Relaxed structures from a DFT study of SiCl4 adsorbed on bare Ni(100)

They can include metastable forms and reference structures, such as a clean host or a free molecule. Learned potentials proposed many of the starting structures, and made any amorphous part.

A slab (Cl4Ni64Si, net moment 48.1 μB), relaxed in r2SCAN+rVV10 with the first 32 atoms held:
69
Lattice="9.8011 0 0 0 9.8011 0 0 0 26" pbc="T T F"
Ni 1.225 1.225 5
Ni 3.675 1.225 5
Ni 6.126 1.225 5
Ni 8.576 1.225 5
Ni 1.225 3.675 5
Ni 3.675 3.675 5
Ni 6.126 3.675 5
Ni 8.576 3.675 5
Ni 1.225 6.126 5
Ni 3.675 6.126 5
Ni 6.126 6.126 5
Ni 8.576 6.126 5
Ni 1.225 8.576 5
Ni 3.675 8.576 5
Ni 6.126 8.576 5
Ni 8.576 8.576 5
Ni 0 0 6.733
Ni 2.45 0 6.733
Ni 4.901 0 6.733
Ni 7.351 0 6.733
Ni 0 2.45 6.733
Ni 2.45 2.45 6.733
Ni 4.901 2.45 6.733
Ni 7.351 2.45 6.733
Ni 0 4.901 6.733
Ni 2.45 4.901 6.733
Ni 4.901 4.901 6.733
Ni 7.351 4.901 6.733
Ni 0 7.351 6.733
Ni 2.45 7.351 6.733
Ni 4.901 7.351 6.733
Ni 7.351 7.351 6.733
Ni 1.225 1.22 8.48
Ni 3.67 1.229 8.49
Ni 6.128 1.227 8.486
Ni 8.581 1.223 8.485
Ni 1.228 3.67 8.488
Ni 3.687 3.687 8.521
Ni 6.115 3.688 8.521
Ni 8.575 3.671 8.494
Ni 1.227 6.132 8.484
Ni 3.685 6.115 8.517
Ni 6.117 6.115 8.524
Ni 8.57 6.128 8.498
Ni 1.221 8.581 8.484
Ni 3.671 8.575 8.493
Ni 6.13 8.573 8.492
Ni 8.575 8.574 8.496
Ni 0.001 0.001 10.164
Ni 2.447 0.002 10.163
Ni 4.901 0.003 10.161
Ni 7.352 0.006 10.158
Ni 0.004 2.447 10.159
Ni 2.444 2.445 10.159
Ni 4.902 2.421 10.16
Ni 7.356 2.436 10.155
Ni 0.01 4.902 10.156
Ni 2.42 4.9 10.154
Ni 7.379 4.895 10.166
Ni 0.008 7.351 10.163
Ni 2.441 7.357 10.157
Ni 4.889 7.383 10.153
Ni 7.358 7.357 10.181
Ni 4.905 4.903 10.31
Cl 4.621 4.878 12.646
Cl 6.72 7.431 13.144
Cl 7.85 4.309 13.182
Si 6.306 5.519 13.655
Cl 5.89 5.401 15.627

A slab (Cl4Ni64Si, net moment 48.1 μB), relaxed in r2SCAN+rVV10 with the first 32 atoms held:
69
Lattice="9.8011 0 0 0 9.8011 0 0 0 26" pbc="T T F"
Ni 1.225 1.225 5
Ni 3.675 1.225 5
Ni 6.126 1.225 5
Ni 8.576 1.225 5
Ni 1.225 3.675 5
Ni 3.675 3.675 5
Ni 6.126 3.675 5
Ni 8.576 3.675 5
Ni 1.225 6.126 5
Ni 3.675 6.126 5
Ni 6.126 6.126 5
Ni 8.576 6.126 5
Ni 1.225 8.576 5
Ni 3.675 8.576 5
Ni 6.126 8.576 5
Ni 8.576 8.576 5
Ni 0 0 6.733
Ni 2.45 0 6.733
Ni 4.901 0 6.733
Ni 7.351 0 6.733
Ni 0 2.45 6.733
Ni 2.45 2.45 6.733
Ni 4.901 2.45 6.733
Ni 7.351 2.45 6.733
Ni 0 4.901 6.733
Ni 2.45 4.901 6.733
Ni 4.901 4.901 6.733
Ni 7.351 4.901 6.733
Ni 0 7.351 6.733
Ni 2.45 7.351 6.733
Ni 4.901 7.351 6.733
Ni 7.351 7.351 6.733
Ni 1.218 1.214 8.51
Ni 3.675 1.229 8.494
Ni 6.127 1.232 8.489
Ni 8.583 1.214 8.514
Ni 1.238 3.675 8.475
Ni 3.683 3.676 8.48
Ni 6.118 3.675 8.476
Ni 8.566 3.675 8.48
Ni 1.217 6.137 8.509
Ni 3.675 6.122 8.493
Ni 6.127 6.119 8.488
Ni 8.583 6.137 8.514
Ni 1.202 8.576 8.534
Ni 3.673 8.576 8.482
Ni 6.128 8.576 8.481
Ni 8.593 8.576 8.534
Ni 0.002 2.482 10.143
Ni 0.002 4.869 10.143
Ni 2.477 0.002 10.153
Ni 2.454 2.457 10.156
Ni 4.902 2.452 10.164
Ni 7.346 2.458 10.155
Ni 2.454 4.894 10.156
Ni 4.902 4.899 10.164
Ni 7.346 4.894 10.155
Ni 2.477 7.349 10.153
Ni 4.901 7.353 10.157
Ni 7.318 7.352 10.153
Ni 4.901 9.799 10.158
Ni 7.319 9.8 10.154
Ni 0.01 0.026 10.295
Ni 0.01 7.325 10.295
Cl 9.614 0.427 12.648
Cl 9.584 6.925 12.652
Cl 2.618 8.55 13.333
Si 0.619 8.569 13.55
Cl 0.104 8.577 15.5

A slab (Cl4Ni64Si, net moment 48.1 μB), relaxed in r2SCAN+rVV10 with the first 32 atoms held:
69
Lattice="9.8011 0 0 0 9.8011 0 0 0 26" pbc="T T F"
Ni 1.225 1.225 5
Ni 3.675 1.225 5
Ni 6.126 1.225 5
Ni 8.576 1.225 5
Ni 1.225 3.675 5
Ni 3.675 3.675 5
Ni 6.126 3.675 5
Ni 8.576 3.675 5
Ni 1.225 6.126 5
Ni 3.675 6.126 5
Ni 6.126 6.126 5
Ni 8.576 6.126 5
Ni 1.225 8.576 5
Ni 3.675 8.576 5
Ni 6.126 8.576 5
Ni 8.576 8.576 5
Ni 0 0 6.733
Ni 2.45 0 6.733
Ni 4.901 0 6.733
Ni 7.351 0 6.733
Ni 0 2.45 6.733
Ni 2.45 2.45 6.733
Ni 4.901 2.45 6.733
Ni 7.351 2.45 6.733
Ni 0 4.901 6.733
Ni 2.45 4.901 6.733
Ni 4.901 4.901 6.733
Ni 7.351 4.901 6.733
Ni 0 7.351 6.733
Ni 2.45 7.351 6.733
Ni 4.901 7.351 6.733
Ni 7.351 7.351 6.733
Ni 1.222 1.225 8.494
Ni 3.675 1.223 8.482
Ni 6.129 1.224 8.493
Ni 8.576 1.232 8.48
Ni 1.219 3.676 8.489
Ni 3.675 3.677 8.48
Ni 6.132 3.676 8.487
Ni 8.576 3.667 8.475
Ni 1.237 6.132 8.515
Ni 3.675 6.143 8.534
Ni 6.114 6.133 8.514
Ni 8.576 6.116 8.48
Ni 1.236 8.568 8.51
Ni 3.675 8.552 8.534
Ni 6.115 8.568 8.508
Ni 8.576 8.588 8.475
Ni 7.381 7.353 10.143
Ni 9.769 7.353 10.143
Ni 2.449 0.026 10.154
Ni 4.903 0.026 10.152
Ni 7.357 0.003 10.156
Ni 9.794 0.004 10.156
Ni 2.453 2.451 10.158
Ni 4.899 2.451 10.157
Ni 7.353 2.452 10.163
Ni 9.799 2.452 10.163
Ni 2.452 4.867 10.153
Ni 4.9 4.868 10.152
Ni 7.358 4.896 10.155
Ni 9.794 4.896 10.155
Ni 2.424 7.362 10.295
Ni 4.926 7.361 10.295
Cl 2.013 7.136 12.646
Cl 5.316 7.155 12.653
Cl 3.646 0.162 13.34
Si 3.658 7.964 13.551
Cl 3.656 7.444 15.5

A slab (Cl4Ni64Si, net moment 48 μB), relaxed in r2SCAN+rVV10 with the first 32 atoms held:
69
Lattice="9.8011 0 0 0 9.8011 0 0 0 26" pbc="T T F"
Ni 1.225 1.225 5
Ni 3.675 1.225 5
Ni 6.126 1.225 5
Ni 8.576 1.225 5
Ni 1.225 3.675 5
Ni 3.675 3.675 5
Ni 6.126 3.675 5
Ni 8.576 3.675 5
Ni 1.225 6.126 5
Ni 3.675 6.126 5
Ni 6.126 6.126 5
Ni 8.576 6.126 5
Ni 1.225 8.576 5
Ni 3.675 8.576 5
Ni 6.126 8.576 5
Ni 8.576 8.576 5
Ni 0 0 6.733
Ni 2.45 0 6.733
Ni 4.901 0 6.733
Ni 7.351 0 6.733
Ni 0 2.45 6.733
Ni 2.45 2.45 6.733
Ni 4.901 2.45 6.733
Ni 7.351 2.45 6.733
Ni 0 4.901 6.733
Ni 2.45 4.901 6.733
Ni 4.901 4.901 6.733
Ni 7.351 4.901 6.733
Ni 0 7.351 6.733
Ni 2.45 7.351 6.733
Ni 4.901 7.351 6.733
Ni 7.351 7.351 6.733
Ni 3.677 1.236 8.484
Ni 6.111 1.21 8.533
Ni 8.569 1.219 8.473
Ni 1.231 3.682 8.473
Ni 3.683 3.683 8.467
Ni 6.129 3.671 8.48
Ni 8.578 3.674 8.452
Ni 1.24 6.141 8.533
Ni 3.68 6.128 8.483
Ni 6.12 6.131 8.518
Ni 8.581 6.123 8.48
Ni 1.215 8.575 8.484
Ni 3.668 8.583 8.468
Ni 6.123 8.571 8.483
Ni 8.569 8.569 8.467
Ni 1.24 1.21 8.552
Ni 7.358 2.453 10.143
Ni 7.38 4.872 10.136
Ni 9.798 4.893 10.143
Ni 4.905 0.02 10.21
Ni 7.311 0.023 10.206
Ni 4.94 2.428 10.217
Ni 9.749 2.503 10.191
Ni 2.427 4.941 10.205
Ni 4.958 4.933 10.207
Ni 0.023 7.311 10.217
Ni 2.431 7.347 10.21
Ni 4.922 7.33 10.2
Ni 7.319 7.294 10.207
Ni 2.438 0.012 10.27
Ni 2.455 2.491 10.258
Ni 9.761 9.797 10.258
Si 1.144 1.307 11.588
Cl 3.783 3.768 11.793
Cl 3.75 8.5 11.808
Cl 8.484 8.469 11.793
Cl 1.211 1.241 13.634

A slab (Cl4Ni64Si, net moment 40.8 μB), relaxed in rev-vdW-DF2 with the first 32 atoms held:
69
Lattice="9.8913 0 0 0 9.8913 0 0 0 26.2392" pbc="T T F"
Ni 1.236 1.236 5.046
Ni 3.709 1.236 5.046
Ni 6.182 1.236 5.046
Ni 8.655 1.236 5.046
Ni 1.236 3.709 5.046
Ni 3.709 3.709 5.046
Ni 6.182 3.709 5.046
Ni 8.655 3.709 5.046
Ni 1.236 6.182 5.046
Ni 3.709 6.182 5.046
Ni 6.182 6.182 5.046
Ni 8.655 6.182 5.046
Ni 1.236 8.655 5.046
Ni 3.709 8.655 5.046
Ni 6.182 8.655 5.046
Ni 8.655 8.655 5.046
Ni 0 0 6.795
Ni 2.473 0 6.795
Ni 4.946 0 6.795
Ni 7.419 0 6.795
Ni 0 2.473 6.795
Ni 2.473 2.473 6.795
Ni 4.946 2.473 6.795
Ni 7.419 2.473 6.795
Ni 0 4.946 6.795
Ni 2.473 4.946 6.795
Ni 4.946 4.946 6.795
Ni 7.419 4.946 6.795
Ni 0 7.419 6.795
Ni 2.473 7.419 6.795
Ni 4.946 7.419 6.795
Ni 7.419 7.419 6.795
Ni 1.238 1.235 8.566
Ni 3.705 1.241 8.562
Ni 6.181 1.237 8.557
Ni 8.659 1.232 8.56
Ni 1.241 3.705 8.56
Ni 3.719 3.718 8.579
Ni 6.172 3.719 8.572
Ni 8.658 3.706 8.555
Ni 1.236 6.183 8.557
Ni 3.717 6.173 8.571
Ni 6.182 6.182 8.584
Ni 8.646 6.192 8.572
Ni 6.192 8.647 8.571
Ni 8.646 8.646 8.579
Ni 1.232 8.659 8.562
Ni 3.706 8.658 8.556
Ni 7.418 2.469 10.249
Ni 0.004 4.946 10.249
Ni 7.441 4.923 10.239
Ni 4.918 7.446 10.235
Ni 4.946 0.004 10.252
Ni 7.417 0.019 10.251
Ni 9.89 -0.001 10.261
Ni -0.001 2.474 10.255
Ni 2.474 2.475 10.261
Ni 4.948 2.456 10.254
Ni 2.454 4.947 10.25
Ni 0.017 7.416 10.254
Ni 2.469 7.418 10.252
Ni 2.474 9.89 10.259
Ni 4.951 4.949 10.351
Ni 7.415 7.413 10.352
Cl 4.846 5.134 12.85
Cl 7.232 7.519 12.848
Cl 8.037 4.328 13.482
Si 6.614 5.752 13.723
Cl 6.267 6.099 15.697

A slab (Cl4Ni64Si, net moment 40.5 μB), relaxed in vdW-DF2 with the first 32 atoms held:
69
Lattice="10.2343 0 0 0 10.2343 0 0 0 27.1492" pbc="T T F"
Ni 1.279 1.279 5.221
Ni 3.837 1.279 5.221
Ni 6.397 1.279 5.221
Ni 8.955 1.279 5.221
Ni 1.279 3.837 5.221
Ni 3.837 3.837 5.221
Ni 6.397 3.837 5.221
Ni 8.955 3.837 5.221
Ni 1.279 6.397 5.221
Ni 3.837 6.397 5.221
Ni 6.397 6.397 5.221
Ni 8.955 6.397 5.221
Ni 1.279 8.955 5.221
Ni 3.837 8.955 5.221
Ni 6.397 8.955 5.221
Ni 8.955 8.955 5.221
Ni 0 0 7.031
Ni 2.558 0 7.031
Ni 5.118 0 7.031
Ni 7.676 0 7.031
Ni 0 2.558 7.031
Ni 2.558 2.558 7.031
Ni 5.118 2.558 7.031
Ni 7.676 2.558 7.031
Ni 0 5.118 7.031
Ni 2.558 5.118 7.031
Ni 5.118 5.118 7.031
Ni 7.676 5.118 7.031
Ni 0 7.676 7.031
Ni 2.558 7.676 7.031
Ni 5.118 7.676 7.031
Ni 7.676 7.676 7.031
Ni 1.28 1.279 8.866
Ni 3.837 1.28 8.865
Ni 6.396 1.279 8.863
Ni 8.957 1.279 8.864
Ni 1.28 3.836 8.863
Ni 3.839 3.838 8.865
Ni 6.395 3.839 8.865
Ni 8.956 3.837 8.863
Ni 1.279 6.397 8.863
Ni 3.838 6.396 8.864
Ni 6.397 6.396 8.867
Ni 8.954 6.398 8.866
Ni 1.279 8.956 8.865
Ni 3.837 8.956 8.864
Ni 6.397 8.955 8.864
Ni 8.955 8.954 8.866
Ni 2.559 0 10.613
Ni 5.118 0.001 10.611
Ni 7.676 0.003 10.609
Ni 10.233 0 10.613
Ni 0 2.559 10.611
Ni 2.559 2.56 10.612
Ni 5.118 2.557 10.611
Ni 7.676 2.555 10.609
Ni 0.004 5.117 10.609
Ni 2.556 5.117 10.608
Ni 5.116 5.117 10.617
Ni 7.68 5.113 10.607
Ni 0.002 7.675 10.612
Ni 2.558 7.675 10.611
Ni 5.113 7.68 10.605
Ni 7.676 7.677 10.617
Cl 8.21 4.585 14.088
Cl 4.963 5.456 14.09
Cl 7.345 7.834 14.089
Si 6.839 5.959 14.78
Cl 6.84 5.958 16.835

A slab (Cl4Ni64Si, net moment 38 μB), relaxed in rev-vdW-DF2 with the first 32 atoms held:
69
Lattice="9.8913 0 0 0 9.8913 0 0 0 26.2392" pbc="T T F"
Ni 1.236 1.236 5.046
Ni 3.709 1.236 5.046
Ni 6.182 1.236 5.046
Ni 8.655 1.236 5.046
Ni 1.236 3.709 5.046
Ni 3.709 3.709 5.046
Ni 6.182 3.709 5.046
Ni 8.655 3.709 5.046
Ni 1.236 6.182 5.046
Ni 3.709 6.182 5.046
Ni 6.182 6.182 5.046
Ni 8.655 6.182 5.046
Ni 1.236 8.655 5.046
Ni 3.709 8.655 5.046
Ni 6.182 8.655 5.046
Ni 8.655 8.655 5.046
Ni 0 0 6.795
Ni 2.473 0 6.795
Ni 4.946 0 6.795
Ni 7.419 0 6.795
Ni 0 2.473 6.795
Ni 2.473 2.473 6.795
Ni 4.946 2.473 6.795
Ni 7.419 2.473 6.795
Ni 0 4.946 6.795
Ni 2.473 4.946 6.795
Ni 4.946 4.946 6.795
Ni 7.419 4.946 6.795
Ni 0 7.419 6.795
Ni 2.473 7.419 6.795
Ni 4.946 7.419 6.795
Ni 7.419 7.419 6.795
Ni 8.646 1.229 8.549
Ni 1.244 3.718 8.549
Ni 3.714 3.713 8.528
Ni 6.184 3.705 8.548
Ni 8.657 3.707 8.526
Ni 8.659 6.18 8.548
Ni 3.7 8.664 8.524
Ni 8.652 8.65 8.529
Ni 1.246 1.227 8.614
Ni 3.708 1.245 8.56
Ni 6.167 1.223 8.593
Ni 1.25 6.198 8.593
Ni 3.712 6.183 8.551
Ni 6.177 6.187 8.585
Ni 1.228 8.656 8.56
Ni 6.182 8.652 8.552
Ni 7.432 2.479 10.241
Ni 7.454 4.91 10.237
Ni 9.886 4.932 10.241
Ni 4.949 0.014 10.287
Ni 7.387 0.018 10.291
Ni 2.487 2.515 10.347
Ni 4.984 2.462 10.295
Ni 9.841 2.523 10.28
Ni 2.455 4.978 10.291
Ni 5 4.97 10.288
Ni 0.011 7.38 10.295
Ni 2.458 7.415 10.287
Ni 4.959 7.405 10.275
Ni 7.394 7.365 10.288
Ni 9.85 9.878 10.347
Ni 2.471 0.002 10.362
Si 1.171 1.302 11.665
Cl 3.818 3.806 11.838
Cl 8.558 8.546 11.839
Cl 3.781 8.583 11.835
Cl 1.211 1.262 13.732

A slab (Cl4Ni64Si, net moment 39 μB), relaxed in vdW-DF2 with the first 32 atoms held:
69
Lattice="10.2343 0 0 0 10.2343 0 0 0 27.1492" pbc="T T F"
Ni 1.279 1.279 5.221
Ni 3.837 1.279 5.221
Ni 6.397 1.279 5.221
Ni 8.955 1.279 5.221
Ni 1.279 3.837 5.221
Ni 3.837 3.837 5.221
Ni 6.397 3.837 5.221
Ni 8.955 3.837 5.221
Ni 1.279 6.397 5.221
Ni 3.837 6.397 5.221
Ni 6.397 6.397 5.221
Ni 8.955 6.397 5.221
Ni 1.279 8.955 5.221
Ni 3.837 8.955 5.221
Ni 6.397 8.955 5.221
Ni 8.955 8.955 5.221
Ni 0 0 7.031
Ni 2.558 0 7.031
Ni 5.118 0 7.031
Ni 7.676 0 7.031
Ni 0 2.558 7.031
Ni 2.558 2.558 7.031
Ni 5.118 2.558 7.031
Ni 7.676 2.558 7.031
Ni 0 5.118 7.031
Ni 2.558 5.118 7.031
Ni 5.118 5.118 7.031
Ni 7.676 5.118 7.031
Ni 0 7.676 7.031
Ni 2.558 7.676 7.031
Ni 5.118 7.676 7.031
Ni 7.676 7.676 7.031
Ni 8.94 1.272 8.842
Ni 3.843 3.844 8.833
Ni 6.395 3.83 8.843
Ni 8.96 3.833 8.819
Ni 1.287 3.853 8.842
Ni 8.963 6.398 8.843
Ni 8.949 8.95 8.834
Ni 3.831 8.962 8.828
Ni 1.285 1.273 8.889
Ni 3.839 1.288 8.852
Ni 6.374 1.257 8.912
Ni 1.301 6.419 8.912
Ni 3.842 6.394 8.854
Ni 6.39 6.403 8.886
Ni 1.271 8.954 8.853
Ni 6.399 8.951 8.854
Ni 7.688 2.566 10.588
Ni 10.178 2.615 10.648
Ni 7.721 5.072 10.578
Ni 10.227 5.105 10.588
Ni 5.148 7.645 10.631
Ni 2.54 0.019 10.692
Ni 5.116 0.027 10.651
Ni 7.647 0.034 10.659
Ni 10.206 0.006 10.674
Ni 5.149 2.537 10.653
Ni 2.552 2.587 10.674
Ni 2.525 5.146 10.659
Ni 5.207 5.152 10.651
Ni 0.022 7.644 10.653
Ni 7.641 7.586 10.651
Ni 2.532 7.677 10.651
Si 1.216 1.343 12.027
Cl 4.008 4.072 12.348
Cl 3.994 8.799 12.34
Cl 8.721 8.785 12.348
Cl 1.258 1.301 14.119
